Relaxed structures from a DFT study of the etch step (*O)SiF3 + HCl(g) + H2O(g) → *OH + H2O(g) + SiClF3(g) (HCl breaking the last Si-O back bond, with H2O as the proton's relay; once the site has reacted with 2 HF) on amorphous SiO2 with 4.1 OH per nm²

They can include metastable forms and reference structures, such as a clean host or a free molecule. Learned potentials proposed many of the starting structures, and made any amorphous part.

A slab (ClF3H16O60Si29), relaxed in r2SCAN+rVV10 with the first 34 atoms held:
109
Lattice="12.0481 0 0 -0.1842 12.0409 0 0 0 27.5" pbc="T T F"
H 6.495 8.504 6
H 1.397 2.37 6.221
H 5.891 4.253 6.189
H 11.44 11.547 6.235
O 0.269 11.591 6.618
O 0.771 2.226 6.933
O 8.161 3.645 7.092
H 10.633 4.226 7.212
Si 6.606 3.958 7.436
Si 6.571 8.685 7.449
Si 0.771 0.764 7.654
O 7.192 10.182 7.743
H 2.94 4.14 7.884
Si 9.444 3.98 8.027
O 5.941 2.668 8.148
O 7.549 7.546 8.092
O 5.076 8.57 8.086
O 2.237 0.405 8.21
O 6.488 5.182 8.481
O 9.145 0.083 8.704
O 11.695 0.874 8.784
O 9.067 5.368 8.81
O 3.884 10.753 8.875
O 9.703 2.679 8.951
Si 7.654 6.183 8.968
Si 7.948 10.878 9
Si 3.326 0.06 9.347
Si 10.2 1.178 9.301
Si 4.285 9.267 9.312
O 8.806 9.659 9.647
O 2.968 8.441 9.835
O 6.863 11.426 10.101
O 5.329 9.28 10.562
O 2.308 11.819 10.685
Si 2.951 4.273 9.347
O 2.977 5.87 9.495
Si 5.346 2.519 9.649
O 4.479 1.151 9.658
O 4.317 3.707 9.996
O 1.715 3.585 10.171
O 7.342 6.468 10.526
Si 2.868 7.024 10.589
O 6.571 2.67 10.692
O 10.264 1.052 10.905
Si 9.266 9.519 11.195
O 1.446 6.802 11.339
O 10.812 9.894 11.406
O 4.162 7.045 11.578
Si 1.274 3.257 11.708
Si 7.147 11.518 11.717
O 11.709 3.1 11.753
O 9.009 8.036 11.754
O 9.025 3.153 11.899
Si 7.685 7.127 11.95
Si 4.985 8.418 11.925
Si 10.37 2.228 12.021
Si 7.514 2.531 12.004
Si 2.038 0.279 12.144
O 7.766 0.951 12.145
O 8.385 10.548 12.064
O 2.016 1.903 12.231
O 0.342 11.79 12.291
O 6.431 8.005 12.508
O 1.689 4.529 12.653
Si 11.632 10.43 12.68
Si 1.209 6.079 12.77
O 5.974 11.133 12.767
O 4.011 9.247 12.905
O 8.021 6.034 13.077
O 0.56 9.224 13.112
O 6.75 3.048 13.329
O 11.725 6.118 13.327
O 2.754 11.596 13.272
O 10.446 1.539 13.474
O 2.017 7.041 13.821
O 10.67 10.92 13.918
H 7.226 3.627 13.956
Si 3.42 10.299 13.99
Si 1.276 8.415 14.332
Si 6.106 11.152 14.42
Si 10.834 0.41 14.546
H 6.664 1.345 14.466
Si 8.242 6.177 14.678
Si 11.307 6.493 14.869
O 2.356 9.463 14.913
O 7.05 9.945 14.944
O 4.602 10.83 14.934
O 6.831 0.53 14.965
O 9.727 6.811 14.963
O 8.124 4.628 15.145
O 0.218 0.804 15.179
H 7.013 8.031 15.185
H 9.937 9.824 15.188
O 0.078 7.858 15.291
O 7.17 7.102 15.429
H 7.87 10.084 15.45
O 9.67 0.343 15.668
H 0.485 0.274 15.945
O 11.566 5.272 15.893
H 9.533 8.546 15.943
H 8.247 4.315 16.044
H 0.397 4.916 16.034
O 9.537 9.513 16.023
F 8.236 2.294 16.701
Si 8.959 0.918 16.968
H 10.854 10.006 16.96
Cl -0.098 10.52 17.511
F 7.757 11.923 17.542
F 10.019 1.221 18.082

A slab (ClF3H16O60Si29), relaxed in r2SCAN+rVV10 with the first 34 atoms held:
109
Lattice="12.0481 0 0 -0.1842 12.0409 0 0 0 27.5" pbc="T T F"
H 6.495 8.504 6
H 1.397 2.37 6.221
H 5.891 4.253 6.189
H 11.44 11.547 6.235
O 0.269 11.591 6.618
O 0.771 2.226 6.933
O 8.161 3.645 7.092
H 10.633 4.226 7.212
Si 6.606 3.958 7.436
Si 6.571 8.685 7.449
Si 0.771 0.764 7.654
O 7.192 10.182 7.743
H 2.94 4.14 7.884
Si 9.444 3.98 8.027
O 5.941 2.668 8.148
O 7.549 7.546 8.092
O 5.076 8.57 8.086
O 2.237 0.405 8.21
O 6.488 5.182 8.481
O 9.145 0.083 8.704
O 11.695 0.874 8.784
O 9.067 5.368 8.81
O 3.884 10.753 8.875
O 9.703 2.679 8.951
Si 7.654 6.183 8.968
Si 7.948 10.878 9
Si 3.326 0.06 9.347
Si 10.2 1.178 9.301
Si 4.285 9.267 9.312
O 8.806 9.659 9.647
O 2.968 8.441 9.835
O 6.863 11.426 10.101
O 5.329 9.28 10.562
O 2.308 11.819 10.685
Si 2.954 4.269 9.349
O 2.969 5.867 9.494
Si 5.348 2.517 9.649
O 4.48 1.151 9.657
O 4.327 3.712 9.996
O 1.731 3.571 10.182
O 7.336 6.466 10.524
Si 2.864 7.022 10.589
O 6.577 2.652 10.692
O 10.271 1.05 10.905
Si 9.255 9.517 11.201
O 1.446 6.799 11.345
O 10.789 9.917 11.421
O 4.168 7.035 11.568
Si 1.287 3.245 11.721
Si 7.133 11.539 11.704
O 11.723 3.087 11.758
O 9.009 8.029 11.753
O 9.041 3.16 11.885
Si 7.684 7.12 11.947
Si 4.987 8.407 11.919
Si 10.38 2.223 12.027
Si 7.535 2.533 11.994
O 7.81 0.952 12.14
O 8.32 10.507 12.083
Si 2.053 0.262 12.159
O 2.028 1.89 12.245
O 0.364 11.767 12.329
O 6.437 8.008 12.507
O 1.692 4.528 12.659
Si 11.6 10.435 12.717
O 5.918 11.225 12.727
Si 1.207 6.078 12.78
O 4.019 9.233 12.903
O 8.012 6.024 13.072
O 0.516 9.217 13.152
O 6.765 3.056 13.316
O 11.724 6.115 13.34
O 2.796 11.586 13.28
O 10.435 1.545 13.483
O 2.014 7.048 13.822
H 7.25 3.624 13.948
O 10.594 10.929 13.899
Si 3.435 10.273 14
H 7.995 10.194 14.252
H 6.536 1.469 14.42
Si 1.261 8.41 14.355
Si 6.074 11.251 14.373
Si 10.774 0.393 14.559
Si 8.244 6.18 14.67
O 7.212 10.147 14.821
O 6.667 0.658 14.938
Si 11.284 6.499 14.876
O 9.708 6.863 14.934
O 2.361 9.453 14.916
O 4.648 10.752 14.949
O 8.145 4.634 15.145
O 0.142 0.777 15.228
H 7.007 8.015 15.184
O 0.09 7.826 15.328
O 7.142 7.086 15.413
O 9.564 0.352 15.638
O 11.469 5.259 15.894
H 0.385 0.209 15.978
H 8.289 4.32 16.041
H 0.287 4.903 16.095
H 9.464 8.507 16.143
H 8.604 9.767 16.411
F 8.184 2.317 16.72
O 9.35 9.252 16.751
Si 8.897 0.932 16.959
H 10.678 9.947 17.036
Cl 11.881 10.491 17.39
F 7.686 11.937 17.524
F 9.971 1.205 18.065

A slab (ClF3H16O60Si29), relaxed in r2SCAN+rVV10 with the first 34 atoms held:
109
Lattice="12.0481 0 0 -0.1842 12.0409 0 0 0 27.5" pbc="T T F"
H 6.495 8.504 6
H 1.397 2.37 6.221
H 5.891 4.253 6.189
H 11.44 11.547 6.235
O 0.269 11.591 6.618
O 0.771 2.226 6.933
O 8.161 3.645 7.092
H 10.633 4.226 7.212
Si 6.606 3.958 7.436
Si 6.571 8.685 7.449
Si 0.771 0.764 7.654
O 7.192 10.182 7.743
H 2.94 4.14 7.884
Si 9.444 3.98 8.027
O 5.941 2.668 8.148
O 7.549 7.546 8.092
O 5.076 8.57 8.086
O 2.237 0.405 8.21
O 6.488 5.182 8.481
O 9.145 0.083 8.704
O 11.695 0.874 8.784
O 9.067 5.368 8.81
O 3.884 10.753 8.875
O 9.703 2.679 8.951
Si 7.654 6.183 8.968
Si 7.948 10.878 9
Si 3.326 0.06 9.347
Si 10.2 1.178 9.301
Si 4.285 9.267 9.312
O 8.806 9.659 9.647
O 2.968 8.441 9.835
O 6.863 11.426 10.101
O 5.329 9.28 10.562
O 2.308 11.819 10.685
Si 2.943 4.269 9.35
O 2.962 5.867 9.501
Si 5.342 2.52 9.646
O 4.48 1.151 9.657
O 4.315 3.709 9.995
O 1.713 3.577 10.179
O 7.331 6.474 10.524
Si 2.859 7.025 10.592
O 6.573 2.674 10.683
O 10.266 1.051 10.905
Si 9.272 9.525 11.197
O 1.445 6.809 11.356
O 10.816 9.891 11.409
O 4.162 7.041 11.575
Si 1.278 3.25 11.721
Si 7.15 11.526 11.712
O 11.715 3.084 11.774
O 9.005 8.038 11.754
O 9.034 3.156 11.892
Si 7.681 7.136 11.942
Si 4.981 8.417 11.918
Si 10.371 2.215 12.035
Si 7.523 2.536 11.987
O 7.773 0.958 12.139
O 8.374 10.543 12.059
Si 2.045 0.273 12.151
O 2.03 1.899 12.237
O 0.355 11.78 12.302
O 6.424 8.003 12.521
O 1.692 4.532 12.655
Si 11.615 10.436 12.701
Si 1.209 6.079 12.787
O 5.968 11.163 12.762
O 4.017 9.24 12.908
O 8.01 6.029 13.065
O 0.555 9.231 13.13
O 6.752 3.073 13.305
O 11.719 6.121 13.338
O 2.782 11.598 13.274
O 10.413 1.529 13.487
O 2.011 7.049 13.836
H 7.267 3.611 13.936
O 10.633 10.918 13.901
Si 3.435 10.297 13.994
Si 1.275 8.432 14.346
H 6.599 1.419 14.421
Si 6.112 11.217 14.411
Si 10.8 0.38 14.554
Si 8.303 6.152 14.647
Si 11.325 6.519 14.875
O 9.736 6.851 14.941
O 2.377 9.462 14.921
O 4.639 10.785 14.942
O 6.748 0.622 14.951
H 7.022 9.225 14.962
O 7.224 10.171 14.974
O 8.183 4.604 15.106
O 0.18 0.787 15.186
O 0.087 7.871 15.32
O 7.258 7.16 15.395
H 6.346 6.867 15.47
O 9.629 0.337 15.68
H 0.433 0.232 15.943
O 11.649 5.272 15.85
H 8.405 4.229 15.962
H 9.622 8.636 15.952
H 8.825 9.958 16.012
O 9.444 9.4 16.519
F 8.283 2.377 16.66
H 0.072 5.422 16.671
H 10.67 10.001 16.894
Si 8.989 0.996 16.973
Cl -0.156 10.53 17.359
F 7.952 0.029 17.627
F 10.077 1.345 18.046

A slab (ClF3H16O60Si29), relaxed in r2SCAN+rVV10 with the first 34 atoms held:
109
Lattice="12.0481 0 0 -0.1842 12.0409 0 0 0 27.5" pbc="T T F"
H 6.495 8.504 6
H 1.397 2.37 6.221
H 5.891 4.253 6.189
H 11.44 11.547 6.235
O 0.269 11.591 6.618
O 0.771 2.226 6.933
O 8.161 3.645 7.092
H 10.633 4.226 7.212
Si 6.606 3.958 7.436
Si 6.571 8.685 7.449
Si 0.771 0.764 7.654
O 7.192 10.182 7.743
H 2.94 4.14 7.884
Si 9.444 3.98 8.027
O 5.941 2.668 8.148
O 7.549 7.546 8.092
O 5.076 8.57 8.086
O 2.237 0.405 8.21
O 6.488 5.182 8.481
O 9.145 0.083 8.704
O 11.695 0.874 8.784
O 9.067 5.368 8.81
O 3.884 10.753 8.875
O 9.703 2.679 8.951
Si 7.654 6.183 8.968
Si 7.948 10.878 9
Si 3.326 0.06 9.347
Si 10.2 1.178 9.301
Si 4.285 9.267 9.312
O 8.806 9.659 9.647
O 2.968 8.441 9.835
O 6.863 11.426 10.101
O 5.329 9.28 10.562
O 2.308 11.819 10.685
Si 2.952 4.269 9.349
O 2.966 5.867 9.493
Si 5.347 2.518 9.649
O 4.479 1.152 9.658
O 4.325 3.712 9.996
O 1.728 3.571 10.182
O 7.338 6.466 10.525
Si 2.864 7.022 10.588
O 6.578 2.66 10.69
O 10.27 1.05 10.905
Si 9.262 9.521 11.199
O 1.448 6.799 11.347
O 10.803 9.906 11.41
O 4.169 7.034 11.566
Si 1.286 3.245 11.721
Si 7.14 11.533 11.707
O 11.721 3.085 11.763
O 9.01 8.033 11.751
O 9.04 3.157 11.893
Si 7.685 7.127 11.946
Si 4.986 8.407 11.917
Si 10.378 2.219 12.029
Si 7.531 2.535 11.996
O 7.795 0.954 12.145
O 8.346 10.526 12.073
Si 2.054 0.262 12.158
O 2.028 1.89 12.246
O 0.366 11.766 12.331
O 6.435 8.009 12.507
O 1.693 4.526 12.659
Si 11.61 10.424 12.706
O 5.935 11.2 12.738
Si 1.211 6.077 12.78
O 4.012 9.231 12.897
O 8.012 6.035 13.078
O 0.531 9.21 13.14
O 6.76 3.06 13.317
O 11.728 6.117 13.343
O 2.797 11.59 13.279
O 10.439 1.534 13.483
O 2.021 7.042 13.825
H 7.232 3.64 13.946
O 10.607 10.911 13.896
Si 3.435 10.274 13.995
Si 1.269 8.408 14.35
H 6.55 1.463 14.406
Si 6.081 11.242 14.384
Si 10.766 0.373 14.551
Si 8.24 6.207 14.675
H 8.098 10.358 14.672
O 6.672 0.656 14.934
Si 11.296 6.499 14.882
O 9.72 6.847 14.949
O 2.362 9.455 14.915
O 7.184 10.143 14.901
O 4.648 10.747 14.945
H 7.039 8.085 15.118
O 8.09 4.672 15.173
O 0.112 0.764 15.261
O 0.096 7.834 15.326
O 7.174 7.169 15.403
O 9.532 0.308 15.607
O 11.5 5.262 15.9
H 0.355 0.193 16.007
H 8.266 4.361 16.064
H 0.326 4.923 16.101
H 9.417 8.447 16.191
F 8.194 2.294 16.715
O 9.419 9.204 16.793
H 8.522 9.555 16.815
Si 8.886 0.897 16.936
H 10.811 9.941 17.119
Cl -0.063 10.486 17.462
F 7.673 11.913 17.519
F 9.981 1.144 18.029

A slab (H14O59Si28), relaxed in r2SCAN+rVV10 with the first 34 atoms held:
101
Lattice="12.0481 0 0 -0.1842 12.0409 0 0 0 27.5" pbc="T T F"
H 6.495 8.504 6
H 1.397 2.37 6.221
H 5.891 4.253 6.189
H 11.44 11.547 6.235
O 0.269 11.591 6.618
O 0.771 2.226 6.933
O 8.161 3.645 7.092
H 10.633 4.226 7.212
Si 6.606 3.958 7.436
Si 6.571 8.685 7.449
Si 0.771 0.764 7.654
O 7.192 10.182 7.743
H 2.94 4.14 7.884
Si 9.444 3.98 8.027
O 5.941 2.668 8.148
O 7.549 7.546 8.092
O 5.076 8.57 8.086
O 2.237 0.405 8.21
O 6.488 5.182 8.481
O 9.145 0.083 8.704
O 11.695 0.874 8.784
O 9.067 5.368 8.81
O 3.884 10.753 8.875
O 9.703 2.679 8.951
Si 7.654 6.183 8.968
Si 7.948 10.878 9
Si 3.326 0.06 9.347
Si 10.2 1.178 9.301
Si 4.285 9.267 9.312
O 8.806 9.659 9.647
O 2.968 8.441 9.835
O 6.863 11.426 10.101
O 5.329 9.28 10.562
O 2.308 11.819 10.685
Si 2.942 4.27 9.352
O 2.976 5.867 9.497
Si 5.345 2.519 9.648
O 4.484 1.148 9.661
O 4.31 3.7 9.999
O 1.707 3.588 10.19
O 7.348 6.467 10.528
Si 2.871 7.023 10.591
O 6.579 2.679 10.685
O 10.26 1.04 10.904
Si 9.283 9.524 11.192
O 1.457 6.793 11.351
O 10.835 9.891 11.371
O 4.17 7.043 11.575
Si 1.277 3.248 11.731
Si 7.155 11.522 11.709
O 11.717 3.052 11.808
O 9.017 8.041 11.752
O 9.042 3.139 11.917
Si 7.693 7.134 11.949
Si 4.993 8.415 11.922
Si 7.523 2.541 11.994
Si 2.052 0.277 12.148
Si 10.37 2.183 12.054
O 8.396 10.559 12.057
O 7.757 0.958 12.151
O 2.043 1.902 12.242
O 0.362 11.786 12.316
O 6.443 8.024 12.5
O 1.683 4.525 12.674
Si 11.652 10.408 12.662
Si 1.216 6.081 12.788
O 5.973 11.153 12.759
O 4.021 9.245 12.904
O 0.629 9.218 13.046
O 8.005 6.045 13.089
O 6.749 3.066 13.318
O 11.739 6.146 13.349
O 2.794 11.611 13.273
O 10.399 1.457 13.49
O 2.041 7.042 13.831
H 7.197 3.684 13.925
O 10.67 10.818 13.883
Si 3.44 10.301 13.985
Si 1.296 8.429 14.303
H 6.536 1.462 14.373
Si 6.102 11.228 14.403
Si 10.628 0.256 14.552
Si 8.232 6.266 14.685
O 6.728 0.67 14.908
Si 11.297 6.566 14.879
O 9.723 6.85 14.936
O 2.365 9.484 14.91
O 4.635 10.807 14.941
O 7.178 10.167 15
O 8.036 4.735 15.228
H 8.05 10.554 15.198
O 0.093 7.924 15.274
H 7.18 8.192 15.261
H 8.517 0.587 15.353
O 11.952 0.684 15.391
O 7.162 7.23 15.394
O 9.327 0.069 15.503
O 11.574 5.371 15.936
H 0.198 0.11 16.1
H 0.419 5.053 16.077
H 8.102 4.563 16.169
